Relaxed surfaces of SiO2 (C2/m)

Miller indices refer to the conventional cell with roughly a = 13.1 Å, b = 2.7 Å, c = 23.1 Å, beta = 93.2°. A slab's termination, or an adsorbate's site, needn't be the most stable one. Unless it was free, the lattice is the bulk crystal's, which may come from another functional.

A (100) slab (44 O and 22 Si atoms), relaxed in r2SCAN:
66
Lattice="2.6709 0 0 0 22.695 0 0 0 25.9488" pbc="T T F"
O 0 10.45 6.814
Si 1.335 10.971 7.682
O 0 12.08 8.338
O 1.335 14.223 8.678
O 0 16.53 8.778
O 1.335 18.834 8.862
O 0 21.139 8.932
O 1.335 0.749 8.985
O 0 3.054 9.022
O 1.335 5.36 9.041
O 1.335 9.913 9.047
O 0 7.676 9.069
Si 0 13.383 9.494
Si 1.335 15.719 9.661
Si 0 18.03 9.737
Si 1.335 20.342 9.813
Si 1.335 2.27 9.915
Si 0 4.582 9.942
Si 1.335 6.893 9.944
Si 0 22.654 9.872
Si 0 9.229 10.012
O 1.335 12.669 10.433
O 0 14.912 10.505
O 1.335 17.231 10.616
O 0 19.546 10.692
O 0 1.486 10.806
O 1.335 3.804 10.837
O 1.335 21.863 10.758
O 0 6.121 10.853
O 1.335 8.44 10.865
O 0 10.601 11.102
Si 1.335 11.565 11.793
O 0 12.389 12.596
O 1.335 10.602 13.353
Si 0 11.426 14.155
O 1.335 12.39 14.846
O 0 14.551 15.084
O 1.335 16.87 15.096
O 0 19.187 15.112
O 1.335 21.505 15.143
O 0 1.128 15.191
O 1.335 3.445 15.256
O 0 5.76 15.333
O 1.335 8.079 15.444
O 0 10.322 15.516
Si 1.335 13.762 15.937
Si 0 16.098 16.005
Si 1.335 18.409 16.007
Si 0 20.721 16.034
Si 1.335 0.337 16.076
Si 0 2.649 16.136
Si 1.335 4.961 16.212
Si 0 7.272 16.288
Si 1.335 9.608 16.455
O 0 13.078 16.902
O 1.335 15.315 16.879
O 0 17.631 16.908
O 1.335 19.937 16.926
O 1.335 1.852 17.017
O 0 22.242 16.963
O 0 4.157 17.087
O 1.335 6.461 17.171
O 0 8.769 17.271
O 1.335 10.911 17.611
Si 0 12.02 18.267
O 1.335 12.541 19.134
